Relaxed structures: P63/mmc BaNiO3(10-10) on P63/mmc MoSe2(0001)

2 cells of BaNiO3(10-10) on 6 of MoSe2(0001), with [1-210] along [1-100]; the film is strained by +4.2% and +2.1% in the plane and −1.3% along its normal. The learned potential PET-MAD placed the film on the substrate, for up to three pairs of terminations. DFT then relaxed up to 6 Å on each side of the interface, with the rest of the substrate held and the rest of the film rigid, and the same atoms of each slab alone.

The interface (20 Ba, 24 Mo, 20 Ni, 60 O and 48 Se atoms), relaxed in r2SCAN+rVV10:
172
Lattice="0 5.733 0 -9.9299 0 0 0 0 61.44" pbc="T T F"
Se -8.27 0.955 6.596
Se -4.96 0.955 6.596
Se -1.65 0.955 6.596
Se -9.925 3.822 6.596
Se -6.615 3.822 6.596
Se -3.305 3.822 6.596
Mo -9.927 1.91 8.25
Mo -6.617 1.91 8.25
Mo -3.307 1.91 8.25
Mo -8.272 4.777 8.25
Mo -4.962 4.777 8.25
Mo -1.652 4.777 8.25
Se -8.273 0.954 9.899
Se -4.963 0.954 9.899
Se -1.653 0.954 9.899
Se -9.928 3.821 9.899
Se -6.617 3.821 9.899
Se -3.308 3.821 9.899
Se -6.62 1.911 13.184
Se -3.31 1.911 13.184
Se 0 1.911 13.184
Se -8.275 4.777 13.184
Se -4.965 4.777 13.184
Se -1.655 4.777 13.184
Mo -8.275 0.956 14.843
Mo -4.965 0.956 14.843
Mo -1.655 0.956 14.843
Mo -6.62 3.822 14.843
Mo -3.31 3.822 14.843
Mo 0 3.822 14.843
Se -6.62 1.911 16.503
Se -3.31 1.911 16.503
Se 0 1.911 16.503
Se -8.275 4.777 16.503
Se -4.965 4.777 16.503
Se -1.655 4.777 16.503
Se -8.275 0.956 19.747
Se -4.965 0.956 19.747
Se -1.655 0.956 19.747
Se -6.62 3.822 19.747
Se -3.31 3.822 19.747
Se 0 3.822 19.747
Mo -6.62 1.911 21.406
Mo -3.31 1.911 21.406
Mo 0 1.911 21.406
Mo -8.275 4.777 21.406
Mo -4.965 4.777 21.406
Mo -1.655 4.777 21.406
Se -8.275 0.956 23.066
Se -4.965 0.956 23.066
Se -1.655 0.956 23.066
Se -6.62 3.822 23.066
Se -3.31 3.822 23.066
Se 0 3.822 23.066
Se -6.621 1.908 26.331
Se -3.314 1.907 26.331
Se -0.003 1.907 26.32
Se -8.275 4.78 26.328
Se -4.967 4.776 26.328
Se -1.66 4.779 26.329
Mo -4.967 0.948 27.99
Mo -8.284 0.961 27.987
Mo -1.652 0.961 27.987
Mo -6.619 3.822 27.982
Mo -3.317 3.819 27.984
Mo -0.002 3.812 27.975
Se -6.62 1.903 29.636
Se -3.314 1.901 29.64
Se -8.287 4.782 29.629
Se -1.647 4.782 29.625
Se -0.004 1.915 29.657
Se -4.968 4.772 29.656
O -7.054 0.535 32.696
O -2.09 0.547 32.694
Ba -7.387 3.406 32.746
Ba -2.444 3.411 32.745
O -9.517 1.79 33.413
O -4.561 1.794 33.411
O -9.523 5.023 33.411
O -4.555 5.026 33.415
Ni -8.297 0.538 34.089
Ni -5.801 0.54 34.079
Ni -3.332 0.546 34.088
Ni -0.835 0.543 34.076
O -7.039 1.774 34.806
O -2.073 1.781 34.804
O -7.037 5.035 34.807
O -2.075 5.043 34.803
O -9.53 0.54 35.523
O -4.564 0.545 35.524
Ba -9.902 3.408 35.742
Ba -4.938 3.408 35.748
Ba -7.462 0.542 37.303
Ba -2.495 0.542 37.302
O -7.662 3.408 37.488
O -2.697 3.408 37.488
O -5.179 2.166 38.208
O -0.214 2.166 38.208
O -5.179 4.651 38.208
O -0.214 4.651 38.208
Ni -8.902 3.408 38.916
Ni -6.42 3.409 38.916
Ni -3.937 3.408 38.916
Ni -1.456 3.409 38.916
O -7.661 2.166 39.624
O -2.696 2.166 39.624
O -7.662 4.652 39.624
O -2.697 4.652 39.624
O -5.179 3.408 40.344
O -0.214 3.408 40.344
Ba -5.179 0.542 40.513
Ba -0.215 0.542 40.513
Ba -7.662 3.408 42.118
Ba -2.697 3.408 42.118
O -7.662 0.541 42.288
O -2.697 0.541 42.288
O -5.179 1.784 43.008
O -0.214 1.784 43.008
O -5.179 5.033 43.008
O -0.214 5.033 43.008
Ni -8.902 0.542 43.716
Ni -6.42 0.543 43.715
Ni -3.937 0.542 43.716
Ni -1.456 0.543 43.715
O -7.662 1.785 44.423
O -2.697 1.785 44.423
O -7.661 5.032 44.423
O -2.696 5.032 44.423
O -5.179 0.542 45.143
O -0.214 0.542 45.143
Ba -5.179 3.408 45.313
Ba -0.215 3.408 45.313
Ba -7.662 0.542 46.917
Ba -2.697 0.542 46.917
O -7.662 3.408 47.087
O -2.697 3.408 47.087
O -5.179 2.166 47.807
O -0.214 2.166 47.807
O -5.179 4.651 47.807
O -0.214 4.651 47.807
Ni -8.902 3.408 48.515
Ni -6.42 3.409 48.514
Ni -3.937 3.408 48.515
Ni -1.456 3.409 48.514
O -7.661 2.166 49.222
O -2.696 2.166 49.222
O -7.662 4.652 49.223
O -2.697 4.652 49.223
O -5.179 3.408 49.943
O -0.214 3.408 49.943
Ba -5.179 0.542 50.112
Ba -0.215 0.542 50.112
Ba -7.667 3.408 51.694
Ba -2.702 3.408 51.694
O -7.65 0.545 51.928
O -2.685 0.545 51.928
O -5.168 1.795 52.658
O -0.203 1.795 52.658
O -5.168 5.025 52.658
O -0.203 5.025 52.658
Ni -8.884 0.544 53.379
Ni -6.42 0.544 53.378
Ni -3.919 0.544 53.379
Ni -1.456 0.544 53.378
O -7.651 1.807 54.043
O -2.686 1.807 54.043
O -7.651 5.011 54.041
O -2.686 5.011 54.041
Ba -5.186 3.415 54.734
Ba -0.221 3.415 54.734
O -5.171 0.542 54.77
O -0.206 0.542 54.77

The strained slab of P63/mmc BaNiO3(10-10) alone (20 Ba, 20 Ni and 60 O atoms), relaxed in r2SCAN+rVV10:
100
Lattice="0 5.733 0 -9.9299 0 0 0 0 35.84" pbc="T T F"
O -7.048 0.542 6.895
O -2.083 0.543 6.895
Ba -7.397 3.408 6.939
Ba -2.433 3.41 6.939
O -9.511 1.797 7.614
O -4.546 1.797 7.614
O -9.511 5.021 7.614
O -4.546 5.021 7.614
Ni -8.288 0.542 8.289
Ni -5.792 0.542 8.277
Ni -3.323 0.543 8.289
Ni -0.828 0.543 8.277
O -7.031 1.783 9
O -2.066 1.784 8.999
O -7.031 5.035 9
O -2.066 5.035 8.999
O -9.521 0.542 9.724
O -4.556 0.543 9.724
Ba -9.889 3.409 9.956
Ba -4.925 3.409 9.957
Ba -7.441 0.543 11.511
Ba -2.473 0.543 11.51
O -7.595 3.409 11.702
O -2.63 3.409 11.702
O -5.113 2.167 12.422
O -0.148 2.167 12.422
O -5.113 4.651 12.422
O -0.148 4.651 12.422
Ni -8.836 3.409 13.13
Ni -6.354 3.41 13.13
Ni -3.871 3.409 13.13
Ni -1.389 3.41 13.13
O -7.595 2.167 13.837
O -2.63 2.167 13.837
O -7.595 4.652 13.838
O -2.631 4.652 13.838
O -5.113 3.409 14.558
O -0.148 3.409 14.558
Ba -5.113 0.543 14.727
Ba -0.148 0.543 14.727
Ba -7.596 3.409 16.331
Ba -2.631 3.409 16.331
O -7.595 0.542 16.501
O -2.63 0.542 16.501
O -5.113 1.785 17.221
O -0.148 1.785 17.221
O -5.113 5.034 17.221
O -0.148 5.034 17.221
Ni -8.836 0.543 17.929
Ni -6.354 0.543 17.929
Ni -3.871 0.543 17.929
Ni -1.389 0.543 17.929
O -7.595 1.786 18.637
O -2.631 1.786 18.637
O -7.595 5.033 18.637
O -2.63 5.033 18.637
O -5.113 0.543 19.357
O -0.148 0.543 19.357
Ba -5.113 3.409 19.526
Ba -0.148 3.409 19.526
Ba -7.596 0.543 21.131
Ba -2.631 0.543 21.131
O -7.595 3.409 21.301
O -2.63 3.409 21.301
O -5.113 2.167 22.021
O -0.148 2.167 22.021
O -5.113 4.651 22.021
O -0.148 4.651 22.021
Ni -8.836 3.409 22.729
Ni -6.354 3.41 22.728
Ni -3.871 3.409 22.729
Ni -1.389 3.41 22.728
O -7.595 2.167 23.436
O -2.63 2.167 23.436
O -7.595 4.652 23.436
O -2.631 4.652 23.436
O -5.113 3.409 24.156
O -0.148 3.409 24.156
Ba -5.113 0.543 24.326
Ba -0.148 0.543 24.326
Ba -7.6 3.408 25.908
Ba -2.635 3.408 25.908
O -7.584 0.545 26.142
O -2.619 0.545 26.142
O -5.102 1.795 26.872
O -0.137 1.795 26.872
O -5.102 5.026 26.872
O -0.137 5.026 26.872
Ni -8.818 0.545 27.593
Ni -6.354 0.545 27.591
Ni -3.853 0.545 27.593
Ni -1.389 0.545 27.591
O -7.585 1.808 28.257
O -2.62 1.808 28.257
O -7.584 5.012 28.255
O -2.619 5.012 28.255
Ba -5.119 3.415 28.948
Ba -0.154 3.415 28.948
O -5.105 0.543 28.983
O -0.14 0.543 28.983
